Relaxed surfaces of Os3CoSi4 (R3)

Miller indices refer to the conventional cell with roughly a = 6.6 Å, c = 8.1 Å. A slab's termination, or an adsorbate's site, needn't be the most stable one. Unless it was free, the lattice is the bulk crystal's, which may come from another functional.

A (10-11) slab (3 Co, 9 Os and 12 Si atoms, net moment 1.7 μB), relaxed in r2SCAN with the first 8 atoms held:
24
Lattice="4.6827 0 0 -0.0623 4.6823 0 0 0 27.2153" pbc="T T F"
Os -0.005 1.263 11.872
Si 0.95 3.684 12.01
Si 2.43 1.381 12.821
Os 3.358 3.559 12.998
Os 1.107 0.02 14.273
Si 0.127 2.255 14.379
Si 3.21 4.537 15.232
Co 2.272 2.379 15.343
Os 0.143 1.242 7.45
Si 0.972 3.573 7.394
Si 2.467 1.233 7.901
Os 3.33 3.498 8.341
Si 0.223 2.189 9.653
Os 1.127 4.573 9.67
Si 3.317 4.437 10.546
Co 2.335 2.316 10.694
Os 4.62 1.324 16.558
Si 0.93 3.763 16.725
Si 2.356 1.416 17.513
Os 3.328 3.649 17.585
Os 0.951 0.061 18.987
Si 4.638 2.305 19.269
Co 2.315 2.354 19.686
Si 3.26 0.097 19.796

A (11-20) slab (4 Co, 12 Os and 16 Si atoms, net moment 1 μB), relaxed in r2SCAN with the first 13 atoms held:
32
Lattice="4.6827 0 0 0.1246 6.6651 0 0 0 27.0413" pbc="T T F"
Os 4.688 3.356 11.071
Os 3.514 0.825 11.778
Os 1.325 5.781 11.882
Co 2.348 3.256 12.674
Si 3.733 5.176 12.674
Si 4.494 2.49 13.273
Si 2.191 0.774 13.768
Si 1.411 4.714 14.268
Os 4.625 0.023 14.36
Os 3.576 4.157 15.067
Os 1.263 2.448 15.171
Si 3.671 1.843 15.963
Co 2.411 6.589 15.963
Si 2.304 0.62 7.277
Os 4.679 0.004 7.834
Si 1.39 4.684 7.751
Os 1.318 2.428 8.632
Os 3.634 4.272 8.56
Si 3.686 1.899 9.175
Co 2.436 6.603 9.479
Si 4.574 5.895 10.006
Si 2.241 4.1 10.438
Si 1.368 1.415 10.946
Si 4.556 5.851 16.59
Si 2.258 4.054 17.026
Os 4.701 3.284 17.574
Si 1.337 1.33 17.993
Os 3.575 0.749 18.393
Os 1.323 5.661 18.437
Co 2.351 3.206 19.091
Si 3.684 5.107 19.197
Si 4.487 2.509 19.854

A (01-12) slab (4 Co, 12 Os and 16 Si atoms, net moment 3.9 μB), relaxed in r2SCAN with the first 11 atoms held:
32
Lattice="4.6827 0 0 0 6.5782 0 0 0 27.2483" pbc="T T F"
Si 0.189 0.6 11.17
Co 2.334 0 11.936
Os 4.678 4.976 12.035
Os 1.107 2.394 12.837
Si 2.43 4.384 12.786
Si 3.272 1.595 13.393
Si 0.95 0 13.855
Si 0.127 3.889 14.502
Os 3.358 5.787 14.461
Co 2.272 3.289 15.268
Os 4.616 1.687 15.368
Si 1.124 6.52 7.268
Si 0.17 3.941 7.874
Os 3.473 5.861 7.883
Co 2.447 3.442 8.631
Os 0.136 1.741 8.666
Si 2.503 1.205 9.181
Os 1.182 5.731 9.588
Si 3.37 4.967 10.06
Si 1.02 3.26 10.473
Os 3.414 2.484 11.124
Si 2.366 1.097 16.162
Os 1.02 5.705 16.174
Si 3.215 4.951 16.763
Si 0.936 3.385 17.187
Os 3.381 2.59 17.699
Si 0.036 0.656 18.097
Co 2.244 0.226 18.539
Os 4.432 4.998 18.777
Os 1.093 2.596 19.429
Si 2.19 4.734 19.578
Si 3.462 2.709 20.124

A (0001) slab (4 Co, 12 Os and 16 Si atoms, net moment 2.8 μB), relaxed in r2SCAN with the first 14 atoms held:
32
Lattice="6.5782 0 0 -3.2891 5.6969 0 0 0 24.9647" pbc="T T F"
Si 3.889 0.289 10.563
Si 1.595 2.185 10.563
Si 4.384 3.223 10.563
Os -0.791 1.491 11.378
Os 2.394 4.266 11.378
Os -1.602 5.637 11.378
Si 0 3.798 12.296
Co 3.289 1.899 12.669
Si 4.884 0.286 13.302
Si 1.095 1.324 13.302
Si 3.889 4.087 13.302
Os -0.895 2.367 14.118
Os 1.687 3.738 14.118
Os -0.791 5.289 14.118
Co 0 0 7.507
Si 0.598 2.091 7.915
Si -1.777 4.133 7.915
Si 1.179 5.169 7.915
Os 2.479 0.508 8.636
Os 4.899 1.893 8.636
Os 2.489 3.296 8.636
Si 0 0 9.634
Co 0 3.798 9.933
Si 3.289 1.899 14.915
Co 0 0 15.209
Si 0.571 2.231 16.257
Si -1.642 4.087 16.257
Si 1.072 5.076 16.257
Os 2.331 0.59 16.707
Os 4.902 1.723 16.707
Os 2.635 3.384 16.707
Si 0 0 17.517

A (11-23) slab (5 Co, 15 Os and 20 Si atoms, net moment 3.1 μB), relaxed in r2SCAN with the first 8 atoms held:
40
Lattice="4.6827 0 0 0.0623 10.4149 0 0 0 23.4366" pbc="T T F"
Os 3.514 1.112 11.449
Si 4.494 6.461 11.4
Os 4.688 8.824 11.515
Si 3.671 3.706 11.647
Si 1.349 2.047 11.72
Co 2.348 7.274 11.934
Os 1.263 4.649 11.968
Si 2.253 9.625 12.037
Si 4.551 8.535 7.188
Si 1.163 4.135 7.335
Os 3.417 3.24 7.39
Si 3.534 5.739 7.396
Os 4.506 0.45 7.508
Si 2.143 1.187 7.644
Os 1.132 6.637 7.798
Co 2.226 9.22 7.788
Si 4.397 2.225 9.293
Os 4.601 4.618 9.431
Os 3.497 7.289 9.378
Si 3.658 9.954 9.523
Si 1.316 8.223 9.621
Os 1.245 0.463 9.892
Co 2.286 3.085 9.897
Si 2.158 5.398 9.881
Si 4.45 0.248 13.544
Os 3.609 5.283 13.51
Os 4.682 2.609 13.578
Si 3.71 7.891 13.757
Si 1.404 6.198 13.861
Co 2.282 1.044 13.967
Os 1.307 8.863 14.056
Si 2.24 3.418 14.185
Os 3.606 9.546 15.57
Os 0.048 6.885 15.683
Si 4.625 4.489 15.763
Si 3.644 1.588 15.917
Co 2.332 5.198 15.855
Si 1.295 0.02 15.981
Os 1.269 2.464 16.076
Si 2.341 7.56 16.271

A (3-1-21) slab (5 Co, 15 Os and 20 Si atoms, net moment 4.3 μB), relaxed in r2SCAN with the first 11 atoms held:
40
Lattice="4.6827 0 0 0.1869 10.5248 0 0 0 23.4239" pbc="T T F"
Os 4.688 3.688 9.977
Si 3.795 9.11 9.985
Si 1.473 8.173 11.356
Co 2.348 3.093 11.468
Os 1.325 5.739 11.506
Si 2.191 0.393 11.732
Si 4.494 2.178 11.798
Os 3.638 7.395 11.941
Si 3.733 4.916 12.068
Os 4.812 10.02 12.06
Si 1.411 3.979 13.439
Si 1.356 6.015 7.28
Si 4.551 0.002 7.538
Co 2.32 0.794 7.455
Si 2.411 8.797 7.504
Os 1.321 3.568 7.578
Si 3.68 2.796 7.756
Os 3.651 5.33 7.871
Os 4.775 7.98 7.886
Si 1.366 1.846 9.282
Co 2.406 7.334 9.388
Os 1.42 9.926 9.47
Si 2.272 4.552 9.619
Si 4.606 6.451 9.703
Os 3.552 1.058 9.908
Os 1.256 1.587 13.548
Co 2.416 9.427 13.525
Si 2.311 6.739 13.802
Si 4.621 8.555 13.919
Os 3.563 3.164 13.961
Si 3.679 0.683 14.16
Os 4.758 5.779 14.154
Co 2.429 5.199 15.527
Os 1.392 7.825 15.655
Os 3.719 9.541 15.921
Si 2.251 2.625 15.991
Si 4.479 4.201 15.984
Si 1.448 10.257 16.003
Os 4.66 1.765 16.095
Si 3.73 7.072 16.156

A (10-14) slab (6 Co, 18 Os and 24 Si atoms, net moment 3.2 μB), relaxed in r2SCAN with the first 16 atoms held:
48
Lattice="6.5782 0 0 0 8.0747 0 0 0 25.218" pbc="T T F"
Si 2.69 7.521 11.055
Os 0.895 1.341 11.239
Co 0 4.005 11.65
Os 4.892 0.051 11.704
Si 4.983 5.738 11.698
Si 3.289 2.093 11.943
Si 2.194 4.761 12.051
Os 0.791 6.667 12.23
Si 5.979 2.162 12.988
Os 4.184 4.056 13.172
Si 1.694 0.379 13.631
Os 1.602 2.767 13.637
Co 3.289 6.721 13.582
Si 0 4.808 13.876
Si 5.484 7.477 13.983
Os 4.081 1.308 14.163
Si 2.775 2.284 7.447
Os 1.036 3.866 7.69
Si 5.146 0.356 7.933
Os 5.014 2.691 7.993
Si 3.293 4.691 8.032
Co 0.079 6.728 7.995
Si 2.132 7.416 8.132
Os 0.805 1.272 8.356
Si 5.835 4.899 8.884
Os 4.093 6.714 9.141
Co 3.272 1.314 9.762
Si 1.715 3.074 9.823
Os 1.583 5.453 9.817
Si 6.568 7.459 10.05
Si 5.456 2.086 10.213
Os 4.075 4.015 10.31
Si 2.626 4.81 14.944
Os 0.883 6.745 15.109
Co 6.569 1.309 15.38
Os 4.901 5.486 15.428
Si 4.939 3.091 15.647
Si 3.287 7.514 15.686
Si 2.17 2.217 16.102
Os 0.646 4.067 16.258
Os 4.217 1.318 17.006
Si 6.02 7.592 17.03
Co 3.317 4.036 17.108
Os 1.673 0.16 17.335
Si 6.557 1.975 17.602
Si 1.762 5.804 17.552
Si 5.369 4.827 17.721
Os 3.976 6.755 17.773
